Relaxed structures from a DFT study of an extra O atom in amorphous TaC

They can include metastable forms, forms that only their symmetry keeps from distorting, and reference structures, such as a clean host or a free molecule. Many lattices were held, and may come from another functional. Learned potentials proposed many of the starting structures, and made any amorphous part.

A cell of the glass with one added O atom (56 C, 1 O and 56 Ta atoms), relaxed in r2SCAN:
113
Lattice="11.1527 -0.0634 0.2168 -0.0593 11.1274 -0.2813 0.2111 -0.2767 11.0504" pbc="T T T"
Ta 1.356 7.325 -0.154
Ta 2.454 2.925 0.273
C 3.188 6.001 0.337
Ta 9.78 6.454 0.384
Ta 5.282 2.334 0.549
C 10.794 8.482 0.505
Ta 11.019 0.699 0.616
Ta 8.039 1.374 0.71
Ta 7.885 4.201 0.714
Ta 4.107 8.069 0.79
Ta 5.91 10.41 0.981
Ta 8.983 9.48 1.145
C 0.517 2.684 1.19
Ta 5.081 5.29 1.183
C 2.8 5.233 1.492
Ta 7.057 7.356 1.549
C 1.1 10.958 1.481
C 2.141 8.241 1.643
C 9.924 4.616 1.655
C 3.559 2.173 1.926
C 9.37 0.473 2.131
C 6.386 1.217 2.143
Ta 0.832 4.817 2.265
C 7.018 5.216 2.402
C 9.118 7.407 2.353
C 5.011 7.169 2.467
Ta 0.07 7.996 2.47
C 7.17 9.369 2.457
Ta 9.864 2.571 2.746
Ta 1.634 1.725 2.805
Ta 2.495 10.003 2.811
Ta 3.607 3.962 3.113
Ta 6.859 3.154 3.198
Ta 8.904 5.452 3.342
Ta 10.583 10.757 3.299
Ta 4.617 1.108 3.377
Ta 2.979 7.118 3.376
Ta 7.591 0.159 3.604
Ta 5.367 9.072 3.607
C 0.842 6.425 3.711
C 1.627 3.616 3.872
Ta 5.872 6.008 4.099
Ta 8.355 8.303 4.151
C 2.671 0.682 4.317
C 11.043 1.493 4.348
C 8.89 3.474 4.334
C 4.984 2.866 4.504
C 3.209 8.909 4.49
C 10.438 9.005 4.511
C 3.81 5.674 4.747
C 5.694 10.921 4.699
C 5.976 3.808 5.03
Ta 1.807 5.093 5.26
C 8.765 6.315 5.306
C 6.135 7.914 5.274
Ta 3.582 10.764 5.518
Ta 11.04 7.228 5.629
Ta 9.427 1.875 5.719
Ta 1.379 2.066 5.676
Ta 6.184 1.651 5.937
Ta 7.773 4.217 5.947
Ta 4.029 7.617 6.039
C 8.986 7.288 6.34
Ta 4.48 4.486 6.374
Ta 9.708 9.446 6.531
Ta 6.242 9.707 6.476
C 2.604 3.516 6.626
C 0.299 5.697 6.677
Ta 6.894 6.763 6.946
C 2.008 0.622 7.083
C 10.851 2.647 7.109
C 0.472 8.708 7.055
C 7.835 2.179 7.162
C 4.272 9.536 7.316
O 9.956 0.148 7.536
C 5.097 1.198 7.588
C 4.944 6.24 7.609
C 3.524 6.178 7.785
C 7.815 9.342 7.782
Ta 2.084 9.914 7.84
Ta 0.911 4.156 7.945
C 7.832 4.972 7.896
Ta 1.555 7.026 7.894
Ta 3.304 2.181 8.168
Ta 9.812 5.982 8.29
Ta 0.334 1.178 8.425
Ta 9.236 3.206 8.467
Ta 6.329 2.835 8.642
C 8.902 9.005 8.646
Ta 4.205 8.047 8.876
Ta 8.409 0.129 9.173
Ta 5.084 0.01 9.358
C 1.537 2.687 9.446
C 8.953 7.654 9.446
C 2.532 3.746 9.485
Ta 4.223 4.957 9.52
C 0.438 5.749 9.523
C 2.149 8.451 9.493
Ta 10.967 8.857 9.54
C 0.953 10.794 9.469
Ta 6.811 8.581 9.713
Ta 7.268 5.687 9.785
C 6.724 1.189 9.981
C 9.797 1.599 10.05
C 9.236 4.673 10.087
C 3.661 1.041 10.33
C 5.541 6.801 10.322
C 6.053 3.946 10.504
C 4.785 9.467 10.463
Ta 10.873 3.369 10.809
C 8.348 7.492 10.782
Ta 2.654 10.226 10.767
C 7.873 10.226 10.756

A cell of the glass after its guest was taken out (56 C and 56 Ta atoms), relaxed in r2SCAN:
112
Lattice="11.1527 -0.0634 0.2168 -0.0593 11.1274 -0.2813 0.2111 -0.2767 11.0504" pbc="T T T"
Ta 2.448 2.923 0.273
C 3.182 6.001 0.329
Ta 9.773 6.453 0.376
C 10.786 8.493 0.477
Ta 11.035 0.678 0.631
Ta 5.281 2.327 0.553
Ta 8.051 1.379 0.712
Ta 7.879 4.207 0.721
Ta 4.114 8.062 0.783
Ta 5.91 10.419 0.969
Ta 8.99 9.491 1.133
C 0.516 2.68 1.19
Ta 5.08 5.297 1.191
C 2.792 5.24 1.489
Ta 7.065 7.36 1.541
C 1.106 10.954 1.497
C 2.14 8.245 1.637
C 9.922 4.623 1.666
C 3.555 2.175 1.931
C 9.367 0.473 2.137
C 6.389 1.22 2.142
Ta 0.832 4.832 2.271
C 7.019 5.219 2.41
C 9.115 7.417 2.357
C 7.169 9.37 2.442
C 5.014 7.167 2.466
Ta 0.058 8.005 2.477
Ta 9.859 2.579 2.735
Ta 1.627 1.72 2.807
Ta 2.497 10.001 2.815
Ta 3.609 3.958 3.114
Ta 6.857 3.155 3.205
Ta 10.547 10.773 3.347
Ta 4.614 1.104 3.37
Ta 8.902 5.462 3.351
Ta 2.978 7.119 3.372
Ta 7.599 0.148 3.601
Ta 5.376 9.065 3.604
C 0.815 6.43 3.722
C 1.629 3.619 3.864
Ta 5.871 6 4.102
Ta 8.361 8.323 4.161
C 2.671 0.678 4.321
C 11.043 1.535 4.327
C 8.883 3.469 4.339
C 4.976 2.859 4.515
C 3.217 8.906 4.492
C 10.454 9.007 4.52
C 3.8 5.672 4.749
C 5.702 10.912 4.703
C 5.972 3.806 5.038
Ta 1.794 5.089 5.26
C 8.748 6.349 5.314
C 6.141 7.913 5.271
Ta 3.592 10.763 5.514
Ta 9.435 1.811 5.721
Ta 1.357 2.032 5.681
Ta 11.019 7.246 5.66
Ta 6.174 1.641 5.93
Ta 7.779 4.214 5.95
Ta 4.042 7.611 6.035
Ta 4.463 4.474 6.37
C 8.994 7.314 6.376
Ta 9.777 9.56 6.54
Ta 6.255 9.69 6.485
C 2.58 3.505 6.621
C 0.299 5.694 6.686
Ta 6.899 6.74 6.927
C 2.024 0.616 7.093
C 10.826 2.573 7.113
C 0.494 8.717 7.055
C 7.839 2.132 7.175
C 4.287 9.543 7.314
C 5.077 1.24 7.59
C 4.947 6.223 7.609
C 3.524 6.169 7.778
C 7.871 9.408 7.751
Ta 2.114 9.922 7.845
Ta 0.875 4.123 7.936
C 7.847 4.96 7.901
Ta 1.558 7.021 7.9
Ta 3.283 2.177 8.168
Ta 9.808 5.977 8.292
Ta 0.343 1.143 8.437
Ta 9.237 3.166 8.471
C 8.925 9.013 8.614
Ta 6.346 2.79 8.65
Ta 4.215 8.034 8.863
Ta 8.397 0.16 9.151
Ta 5.066 0.008 9.359
C 8.949 7.661 9.424
C 1.512 2.686 9.46
C 2.505 3.755 9.484
Ta 4.213 4.943 9.516
C 0.421 5.762 9.513
C 2.163 8.447 9.491
Ta 10.952 8.949 9.48
C 1.022 10.815 9.505
Ta 6.822 8.6 9.686
Ta 7.26 5.678 9.784
C 6.709 1.188 10.008
C 9.804 1.57 10.041
C 9.23 4.656 10.087
C 3.658 1.046 10.342
C 5.545 6.803 10.315
C 6.039 3.949 10.497
C 4.798 9.459 10.453
C 7.875 10.234 10.741
Ta 10.854 3.341 10.821
C 8.349 7.493 10.759
Ta 2.67 10.204 10.786
Ta 1.546 7.075 10.882

A cell of the glass after its guest was taken out (56 C and 56 Ta atoms), relaxed in r2SCAN:
112
Lattice="11.1527 -0.0634 0.2168 -0.0593 11.1274 -0.2813 0.2111 -0.2767 11.0504" pbc="T T T"
Ta 2.448 10.466 -0.211
Ta 1.323 7.366 -0.14
Ta 2.478 2.911 0.252
C 3.198 6.028 0.312
Ta 9.775 6.497 0.348
Ta 5.273 2.309 0.536
Ta 7.853 4.053 0.494
C 10.761 8.496 0.451
Ta 11.027 0.654 0.716
Ta 8.092 1.307 0.813
Ta 4.103 8.055 0.819
Ta 5.887 10.454 0.943
C 0.555 2.704 1.13
Ta 5.121 5.303 1.149
Ta 9.004 9.477 1.207
C 2.818 5.245 1.449
C 9.912 4.613 1.583
Ta 7.051 7.396 1.572
C 2.129 8.291 1.637
C 1.075 10.969 1.558
C 3.584 2.196 1.902
C 6.423 1.232 2.154
Ta 0.842 4.888 2.238
C 9.364 0.449 2.314
C 7.028 5.21 2.277
C 9.111 7.443 2.368
C 5.009 7.181 2.479
Ta 0.036 8.016 2.511
C 7.166 9.395 2.476
Ta 9.874 2.608 2.683
Ta 1.663 1.769 2.788
Ta 2.518 10.018 2.829
Ta 6.856 3.185 3.148
Ta 3.631 3.999 3.09
Ta 8.875 5.464 3.244
Ta 4.626 1.127 3.355
Ta 2.987 7.16 3.386
Ta 10.617 10.805 3.39
Ta 5.37 9.112 3.636
Ta 7.56 0.151 3.656
C 0.828 6.459 3.738
C 1.654 3.657 3.832
Ta 5.877 6.034 4.082
C 2.689 0.729 4.317
C 11.061 1.622 4.302
C 8.875 3.475 4.272
Ta 8.294 8.259 4.261
C 4.977 2.899 4.476
C 3.204 8.937 4.518
C 10.437 9.021 4.542
C 5.664 10.972 4.697
C 3.817 5.722 4.754
C 5.973 3.875 4.95
Ta 1.81 5.113 5.224
C 8.647 6.292 5.261
C 6.145 7.982 5.281
Ta 3.571 10.793 5.529
Ta 9.461 1.855 5.699
Ta 1.396 2.042 5.654
Ta 11.016 7.283 5.703
Ta 6.153 1.719 5.906
Ta 7.779 4.269 5.882
Ta 4.104 7.7 6.043
Ta 4.497 4.476 6.328
C 8.991 7.235 6.353
C 2.621 3.502 6.589
Ta 9.717 9.541 6.561
Ta 6.215 9.868 6.564
C 0.3 5.69 6.668
Ta 6.885 6.792 6.892
C 7.858 2.29 7.047
C 2.031 0.63 7.096
C 10.841 2.596 7.089
C 0.439 8.734 7.132
C 4.235 9.527 7.365
C 5.293 1.103 7.647
C 4.875 6.25 7.614
C 3.437 6.243 7.695
C 7.782 9.248 7.765
Ta 0.977 4.115 7.876
C 7.703 4.899 7.892
Ta 2.103 9.962 7.917
Ta 1.505 7.013 7.969
Ta 3.382 2.172 8.167
Ta 9.77 5.869 8.248
Ta 0.387 1.197 8.369
C 8.862 8.816 8.548
Ta 6.408 2.919 8.618
Ta 9.197 3.068 8.555
Ta 4.119 8.019 8.926
Ta 8.405 0.119 9.04
Ta 4.978 -0.123 9.341
C 1.554 2.625 9.387
C 8.848 7.518 9.413
C 2.456 3.773 9.499
Ta 4.203 5.002 9.472
C 0.431 5.771 9.487
C 2.083 8.489 9.523
Ta 10.826 9.167 9.521
Ta 7.248 5.723 9.749
Ta 6.746 8.573 9.717
C 1.053 -0.219 9.825
C 7.692 1.957 10.038
C 9.243 4.682 10.054
C 3.713 1.092 10.296
C 5.505 6.79 10.298
C 5.939 3.952 10.47
C 4.75 9.428 10.502
C 9.353 10.528 10.47
C 7.879 10.211 10.719
Ta 11.085 3.597 10.782
C 8.302 7.498 10.792

A cell of the glass after its guest was taken out (56 C and 56 Ta atoms), relaxed in r2SCAN:
112
Lattice="11.1527 -0.0634 0.2168 -0.0593 11.1274 -0.2813 0.2111 -0.2767 11.0504" pbc="T T T"
Ta 2.423 2.986 0.25
C 3.188 6.032 0.328
Ta 9.799 6.42 0.327
C 10.8 8.411 0.431
Ta 5.251 2.318 0.554
Ta 7.848 4.162 0.643
Ta 11.01 0.635 0.679
Ta 8.17 1.358 0.744
Ta 4.155 8.071 0.803
Ta 5.952 10.474 0.936
Ta 5.09 5.292 1.139
C 0.527 2.68 1.169
Ta 9.042 9.381 1.233
C 2.787 5.239 1.461
C 1.105 10.946 1.491
C 9.92 4.595 1.636
Ta 7.075 7.364 1.584
C 2.19 8.312 1.576
C 3.55 2.165 1.877
C 6.41 1.266 2.106
C 9.352 0.446 2.281
Ta 0.819 4.867 2.263
C 7.001 5.213 2.358
C 9.14 7.414 2.398
Ta 0.125 7.977 2.362
C 5.016 7.183 2.477
C 7.175 9.372 2.464
Ta 9.869 2.571 2.734
Ta 1.648 1.742 2.787
Ta 2.395 9.995 2.893
Ta 3.617 3.969 3.074
Ta 6.835 3.155 3.165
Ta 8.864 5.456 3.277
Ta 4.607 1.105 3.351
Ta 2.974 7.153 3.352
Ta 10.561 10.754 3.384
Ta 7.589 0.115 3.63
Ta 5.369 9.097 3.619
C 0.828 6.493 3.733
C 1.649 3.63 3.841
Ta 5.862 6.047 4.107
Ta 8.385 8.379 4.239
C 2.672 0.72 4.314
C 11.041 1.542 4.308
C 8.841 3.42 4.316
C 4.955 2.894 4.465
C 3.19 8.918 4.516
C 3.809 5.715 4.741
C 8.968 10.524 4.897
C 5.707 -0.154 4.967
C 5.95 3.85 4.984
Ta 1.818 5.111 5.219
C 8.572 6.313 5.247
C 6.124 7.992 5.278
Ta 3.544 10.794 5.534
Ta 9.412 1.667 5.722
Ta 1.361 2.02 5.666
Ta 11.087 7.352 5.714
Ta 6.098 1.708 5.925
Ta 7.749 4.244 5.887
Ta 4.053 7.672 6.034
C 9.083 7.255 6.268
Ta 4.479 4.5 6.384
Ta 6.165 9.868 6.52
C 2.58 3.517 6.591
C 0.301 5.746 6.617
Ta 9.642 9.626 6.704
Ta 6.969 6.899 6.886
C 2.018 0.63 7.107
C 7.801 2.17 7.108
C 10.803 2.568 7.077
C 0.434 8.781 7.114
C 4.265 9.55 7.364
C 5.182 1.111 7.637
C 4.975 6.279 7.602
C 3.538 6.204 7.734
C 7.704 9.097 7.711
C 7.748 4.968 7.848
Ta 0.848 4.145 7.865
Ta 1.579 7.028 7.907
Ta 2.104 9.933 7.887
Ta 3.327 2.196 8.132
Ta 9.785 5.946 8.23
Ta 0.329 1.152 8.389
Ta 9.19 3.17 8.385
Ta 6.275 2.895 8.564
C 8.761 8.819 8.618
Ta 4.186 8.024 8.897
Ta 8.523 0.043 9.03
Ta 5.038 0.005 9.43
C 1.486 2.736 9.428
C 2.511 3.768 9.416
C 0.401 5.788 9.431
C 8.801 7.496 9.431
Ta 4.211 4.968 9.486
C 2.153 8.465 9.501
Ta 10.83 9.093 9.516
C 1.015 10.845 9.528
Ta 7.256 5.676 9.733
Ta 6.779 8.562 9.767
C 9.641 1.68 9.915
C 9.222 4.636 10.04
C 3.648 1.096 10.329
C 5.538 6.769 10.326
C 6.044 3.881 10.472
C 4.783 9.46 10.492
C 9.387 10.361 10.529
C 7.924 10.236 10.73
Ta 10.81 3.264 10.81
Ta 1.606 7.034 10.836
C 8.339 7.456 10.825
Ta 2.655 10.154 10.816

A cell of the glass after its guest was taken out (56 C and 56 Ta atoms), relaxed in r2SCAN:
112
Lattice="11.1527 -0.0634 0.2168 -0.0593 11.1274 -0.2813 0.2111 -0.2767 11.0504" pbc="T T T"
Ta 2.483 2.848 0.25
C 3.272 6.008 0.336
Ta 9.758 6.5 0.254
C 10.776 8.445 0.43
Ta 7.901 4.014 0.472
Ta 5.31 2.26 0.56
Ta 11.05 0.662 0.738
Ta 8.12 1.288 0.834
Ta 4.145 8.015 0.813
Ta 5.912 10.433 0.931
C 0.575 2.714 1.133
Ta 5.201 5.268 1.202
Ta 9.044 9.443 1.244
C 9.946 4.613 1.524
C 2.857 5.228 1.459
C 1.141 10.965 1.512
Ta 7.09 7.381 1.592
C 2.202 8.277 1.602
C 3.609 2.17 1.902
C 6.442 1.225 2.154
Ta 0.878 4.874 2.244
C 9.422 0.401 2.331
C 7.095 5.182 2.297
C 9.162 7.438 2.373
Ta 0.14 7.976 2.369
C 5.068 7.165 2.49
C 7.189 9.378 2.465
Ta 9.909 2.574 2.698
Ta 1.685 1.749 2.801
Ta 2.466 9.985 2.876
Ta 3.693 3.972 3.099
Ta 6.946 3.137 3.172
Ta 8.922 5.451 3.202
Ta 4.68 1.104 3.367
Ta 3.019 7.141 3.367
Ta 10.636 10.746 3.427
Ta 5.412 9.088 3.632
Ta 7.633 0.098 3.675
C 0.875 6.493 3.741
C 1.729 3.67 3.851
Ta 5.961 6.052 4.145
Ta 8.358 8.353 4.232
C 2.707 0.69 4.314
C 11.107 1.582 4.301
C 8.929 3.467 4.315
C 5.074 2.894 4.43
C 3.254 8.91 4.514
C 3.913 5.695 4.745
C 5.699 10.96 4.706
C 9.04 10.57 4.928
C 6.062 3.863 4.98
Ta 1.914 5.154 5.244
C 8.421 6.266 5.211
C 6.197 8.026 5.313
Ta 3.602 10.791 5.528
Ta 9.495 1.767 5.684
Ta 1.468 2.084 5.651
Ta 11.037 7.319 5.685
Ta 6.182 1.715 5.909
Ta 7.847 4.258 5.964
Ta 4.141 7.693 6.018
C 9.028 7.248 6.215
Ta 4.686 4.528 6.438
C 2.756 3.532 6.585
C 0.249 5.695 6.566
Ta 6.179 9.868 6.596
Ta 9.654 9.582 6.691
Ta 7.065 6.921 6.922
C 0.447 8.849 7.005
C 2.104 0.681 7.092
C 7.905 2.298 7.058
C 10.915 2.551 7.082
C 4.203 9.488 7.377
C 3.035 6.325 7.524
C 5.312 1.049 7.617
C 4.434 6.211 7.689
C 6.707 4.935 7.776
C 7.756 9.101 7.787
Ta 1.097 4.213 7.862
Ta 2.082 9.998 7.899
Ta 1.297 7.119 7.981
Ta 3.448 2.177 8.145
Ta 9.803 5.75 8.195
Ta 0.489 1.254 8.389
Ta 9.286 2.932 8.546
Ta 6.391 2.879 8.598
C 8.854 8.708 8.612
Ta 4.034 7.97 8.926
Ta 8.34 0.014 9.106
Ta 4.975 -0.179 9.313
C 1.612 2.679 9.347
C 8.798 7.379 9.387
C 2.54 3.772 9.516
Ta 4.288 4.973 9.506
C 0.446 5.731 9.506
C 2.025 8.536 9.511
Ta 10.825 9.178 9.585
Ta 7.195 5.665 9.695
C 1.05 -0.206 9.828
Ta 6.718 8.527 9.763
C 9.168 4.626 9.945
C 7.746 1.913 10.054
C 5.501 6.771 10.193
C 3.744 1.053 10.296
C 5.936 3.888 10.504
C 4.723 9.392 10.5
C 9.366 10.503 10.506
Ta 11.133 3.674 10.734
C 8.263 7.4 10.767
Ta 2.679 10.214 10.825
C 7.91 10.173 10.778
Ta 1.598 7.063 10.876

A cell of the glass after its guest was taken out (56 C and 56 Ta atoms), relaxed in r2SCAN:
112
Lattice="11.1527 -0.0634 0.2168 -0.0593 11.1274 -0.2813 0.2111 -0.2767 11.0504" pbc="T T T"
Ta 2.485 2.918 0.243
C 3.243 6.02 0.313
Ta 9.775 6.489 0.3
C 10.778 8.433 0.414
Ta 5.303 2.279 0.544
Ta 7.848 4.041 0.497
Ta 11.043 0.652 0.712
Ta 8.122 1.305 0.825
Ta 4.149 8.044 0.8
Ta 5.921 10.461 0.936
C 0.574 2.704 1.129
Ta 5.138 5.289 1.155
Ta 9.042 9.451 1.249
C 2.836 5.229 1.439
C 1.115 10.949 1.502
C 9.928 4.605 1.586
Ta 7.085 7.389 1.626
C 2.191 8.309 1.564
C 3.589 2.166 1.889
C 6.434 1.246 2.156
Ta 0.853 4.895 2.222
C 9.398 0.409 2.337
C 7.045 5.194 2.3
Ta 0.147 7.989 2.349
C 9.154 7.461 2.404
C 5.037 7.18 2.475
C 7.181 9.388 2.473
Ta 9.899 2.587 2.688
Ta 1.673 1.731 2.775
Ta 2.443 9.983 2.874
Ta 3.638 3.976 3.083
Ta 6.893 3.165 3.17
Ta 8.898 5.481 3.234
Ta 4.64 1.111 3.349
Ta 2.998 7.149 3.351
Ta 10.615 10.745 3.427
Ta 5.393 9.102 3.626
Ta 7.61 0.107 3.678
C 0.85 6.503 3.724
C 1.652 3.645 3.809
Ta 5.885 6.028 4.1
C 2.684 0.706 4.308
C 11.066 1.581 4.287
C 8.88 3.447 4.27
Ta 8.36 8.365 4.28
C 4.987 2.906 4.466
C 3.233 8.909 4.504
C 3.818 5.715 4.734
C 9.013 10.551 4.94
C 5.722 -0.152 4.995
C 5.988 3.878 4.977
Ta 1.813 5.107 5.199
C 8.638 6.315 5.251
C 6.175 7.999 5.271
Ta 3.565 10.764 5.516
Ta 1.392 2.017 5.649
Ta 9.445 1.726 5.69
Ta 11.052 7.294 5.709
Ta 6.121 1.728 5.922
Ta 7.81 4.26 5.871
Ta 4.126 7.682 6.023
Ta 4.482 4.479 6.327
C 9.045 7.276 6.301
C 2.601 3.505 6.577
C 0.274 5.704 6.612
Ta 6.189 9.876 6.58
Ta 9.68 9.547 6.7
Ta 6.944 6.835 6.861
C 7.848 2.3 7.016
C 2.062 0.641 7.103
C 10.82 2.53 7.083
C 0.481 8.747 7.064
C 4.25 9.537 7.363
C 4.917 6.256 7.594
C 5.295 1.099 7.667
C 3.473 6.234 7.673
C 7.749 9.121 7.781
Ta 0.919 4.117 7.851
C 7.716 4.917 7.876
Ta 1.531 7.003 7.937
Ta 2.114 9.943 7.896
Ta 3.388 2.176 8.138
Ta 9.756 5.859 8.241
Ta 0.414 1.193 8.383
Ta 9.205 3.025 8.53
Ta 6.413 2.879 8.636
C 8.836 8.752 8.627
Ta 4.135 8.02 8.911
Ta 8.407 0.035 9.078
Ta 5.011 -0.092 9.389
C 1.566 2.65 9.371
C 0.438 5.736 9.443
C 2.487 3.773 9.464
Ta 4.214 5.005 9.455
C 8.828 7.448 9.461
C 2.087 8.468 9.499
Ta 10.855 9.125 9.559
Ta 7.248 5.698 9.741
C 1.064 -0.247 9.821
Ta 6.759 8.558 9.765
C 7.675 1.897 10.043
C 9.248 4.636 10.038
C 5.515 6.788 10.237
C 3.699 1.082 10.301
C 5.936 3.938 10.47
C 4.756 9.426 10.503
C 9.384 10.503 10.509
Ta 11.088 3.571 10.793
C 8.282 7.438 10.831
Ta 2.656 10.153 10.819
C 7.927 10.188 10.771
Ta 1.606 7.01 10.857

A cell of the glass (56 C and 56 Ta atoms), relaxed in r2SCAN:
112
Lattice="11.0923 0.0934 0.0204 0.0933 11.0498 0.0269 0.0204 0.0267 11.0192" pbc="T T T"
Ta 7.136 5.034 0.133
C 8.477 0.192 0.435
C 7.121 2.728 0.356
Ta 1.975 9.689 0.533
Ta 10.102 4.313 0.64
C 6.039 9.851 0.624
Ta 0.937 6.859 0.845
C 3.745 8.196 1.08
Ta 10.148 9.812 1.142
Ta 8.958 7.109 1.155
Ta 0.705 1.488 1.272
C 5.508 5.396 1.369
Ta 5.968 7.644 1.466
C 2.547 5.552 1.572
C 2.413 0.199 1.757
Ta 8.875 2.057 1.798
Ta 3.587 1.983 1.916
Ta 4.361 10.177 1.95
C 5.427 0.994 2.128
C 8.12 4.437 2.055
C 10.598 6.042 2.119
C 0.946 8.658 2.1
Ta 7.208 10.635 2.249
Ta 6.375 2.978 2.4
C 10.759 3.233 2.476
C 10.525 0.465 2.612
C 8.987 8.746 2.702
Ta 4.137 4.82 2.85
C 7.723 7.994 2.867
Ta 3.02 7.541 2.966
Ta 1.248 4.73 3.115
Ta 6.917 5.83 3.31
C 4.986 6.808 3.449
C 9.43 0.646 3.474
Ta 1.681 10.144 3.528
C 2.602 3 3.593
Ta 9.572 4.694 3.578
Ta 10.901 7.71 3.685
C 3.982 9.568 3.869
Ta 4.942 0.556 4.298
C 3.167 1.938 4.341
Ta 10.961 2.081 4.266
C 5.737 4.093 4.274
Ta 6.088 8.453 4.38
C 6.919 10.554 4.368
C 2.823 5.481 4.457
C 1.722 8.283 4.621
Ta 8.935 9.863 4.621
Ta 7.983 1.495 4.739
C 6.143 2.74 4.678
C 10.886 5.847 4.896
C 0.532 0.089 5.066
C 9.287 3.148 5.286
C 6.848 6.62 5.487
Ta 4.685 5.914 5.576
Ta 2.596 3.611 5.709
C 9.999 8.483 5.725
Ta 7.417 4.243 5.756
Ta 1.661 6.502 5.763
Ta 3.553 9.048 5.837
Ta 8.967 6.755 5.878
Ta 2.319 0.856 6.175
C 0.849 2.501 6.217
Ta 0.745 9.371 6.202
C 4.42 0.089 6.278
Ta 10.678 4.369 6.473
Ta 6.552 10.301 6.556
C 8.562 11.121 6.566
Ta 5.42 2.174 6.716
Ta 10.383 0.962 6.798
C 6.653 6.176 6.884
C 3.446 7.024 6.949
C 4.237 4.035 6.991
C 9.418 5.665 7.618
C 7.077 3.3 7.709
Ta 9.445 9.343 7.704
Ta 5.277 7.628 7.93
C 7.235 8.855 8.131
Ta 7.709 1.292 8.239
C 9.752 2.389 8.168
Ta 2.68 5.224 8.191
C 0.332 8.622 8.246
Ta 4.185 10.814 8.329
C 2.397 1.137 8.371
Ta 5.732 4.84 8.357
Ta 0.905 2.677 8.456
Ta 2.311 8 8.525
C 6.027 9.575 8.623
C 5.503 1.394 8.768
Ta 8.711 4.031 8.839
Ta 7.994 6.862 8.807
Ta 3.77 2.636 8.878
Ta 1.09 10.657 8.873
Ta 10.824 6.726 9.129
C 2.844 9.736 9.628
C 4.06 4.547 9.741
C 1.79 6.275 9.864
C 6.028 6.853 9.947
C 9.419 8.427 10.038
C 7.936 0.476 10.143
Ta 9.96 1.463 10.153
Ta 4.677 8.94 10.307
Ta 7.572 9.472 10.273
C 9.133 5.764 10.351
C 0.428 2.909 10.564
C 8.434 3.077 10.803
C 0.406 10.958 10.832
Ta 5.71 1.185 10.861
Ta 4.071 6.208 10.946
C 10.512 8.112 10.871
C 3.782 2.378 10.977
Ta 2.243 3.98 10.966

A cell of the glass with one added O atom (56 C, 1 O and 56 Ta atoms), relaxed in r2SCAN:
113
Lattice="11.0923 0.0934 0.0204 0.0933 11.0498 0.0269 0.0204 0.0267 11.0192" pbc="T T T"
Ta 7.095 5.021 0.121
C 7.125 2.693 0.339
C 8.496 0.142 0.39
Ta 1.942 9.654 0.512
Ta 10.086 4.297 0.595
C 6.018 9.863 0.626
Ta 0.919 6.821 0.862
Ta 8.953 7.089 1.115
C 3.737 8.191 1.064
Ta 0.711 1.484 1.183
Ta 10.166 9.808 1.2
C 5.496 5.441 1.433
Ta 6.003 7.652 1.396
C 2.522 5.551 1.621
C 2.393 0.158 1.719
Ta 8.886 1.985 1.737
Ta 3.556 1.926 1.941
C 8.119 4.403 1.974
Ta 4.33 10.133 1.957
C 5.403 0.946 2.121
C 10.559 5.996 2.104
C 0.936 8.626 2.097
Ta 7.199 10.611 2.245
Ta 6.395 2.905 2.399
C 10.759 3.197 2.408
C 10.589 0.413 2.586
C 8.969 8.714 2.711
C 7.73 7.908 2.811
Ta 4.09 4.768 2.873
Ta 2.952 7.523 2.94
Ta 1.195 4.71 3.164
Ta 6.886 5.754 3.254
C 9.44 0.613 3.397
Ta 9.531 4.614 3.53
C 4.912 6.777 3.516
Ta 1.601 10.144 3.516
C 2.626 3.011 3.583
Ta 10.868 7.681 3.692
C 3.962 9.556 3.868
Ta 10.968 2.026 4.16
Ta 4.969 0.546 4.282
C 2.928 1.843 4.31
C 5.709 4.023 4.252
Ta 6.133 8.312 4.288
C 6.901 10.464 4.352
C 2.781 5.392 4.525
C 6.084 2.649 4.647
C 1.696 8.244 4.642
Ta 8.972 9.875 4.624
Ta 7.969 1.448 4.652
C 10.819 5.812 4.848
C 0.49 0.101 5.117
C 9.328 2.994 5.206
C 6.87 6.502 5.417
Ta 4.686 5.742 5.62
Ta 7.406 4.183 5.665
C 9.954 8.46 5.744
Ta 2.592 3.537 5.767
Ta 1.604 6.391 5.813
Ta 3.483 9.032 5.824
Ta 8.953 6.709 5.898
Ta 2.343 0.787 6.164
O 5.506 8.61 6.19
Ta 0.688 9.336 6.204
C 4.424 0.097 6.261
Ta 10.469 4.311 6.449
C 8.471 0.127 6.531
Ta 6.606 10.366 6.538
Ta 5.446 2.147 6.703
Ta 10.352 0.99 6.757
C 6.652 6.181 6.855
C 3.439 6.988 6.907
C 4.241 3.985 7.015
C 1.288 4.545 7.136
C 7.117 3.289 7.634
C 9.501 5.755 7.695
Ta 9.421 9.388 7.741
Ta 5.236 7.574 7.989
C 9.911 2.561 8.057
C 7.246 8.908 8.173
Ta 7.706 1.325 8.255
Ta 2.862 5.288 8.273
C 0.324 8.657 8.257
Ta 4.173 10.857 8.318
C 2.389 1.179 8.357
Ta 0.971 2.789 8.441
Ta 5.798 4.808 8.357
Ta 2.332 8.042 8.51
C 6.017 9.56 8.618
C 5.521 1.361 8.779
Ta 8.694 4.073 8.818
Ta 7.995 6.88 8.806
Ta 3.814 2.633 8.916
Ta 1.094 10.684 8.854
Ta 10.853 6.823 9.154
C 2.837 9.778 9.63
C 4.226 4.518 9.841
C 1.812 6.284 9.895
C 6.05 6.934 10.012
C 9.41 8.413 10.022
C 8.006 0.413 10.095
Ta 9.984 1.504 10.059
Ta 4.66 8.96 10.3
Ta 7.555 9.425 10.3
C 9.094 5.756 10.355
C 0.478 2.931 10.523
C 8.423 3.043 10.748
C 0.371 10.949 10.796
Ta 5.713 1.169 10.882
C 10.509 8.141 10.88
C 3.81 2.356 11.001
Ta 2.308 3.97 10.991
Ta 4.056 6.206 11.02
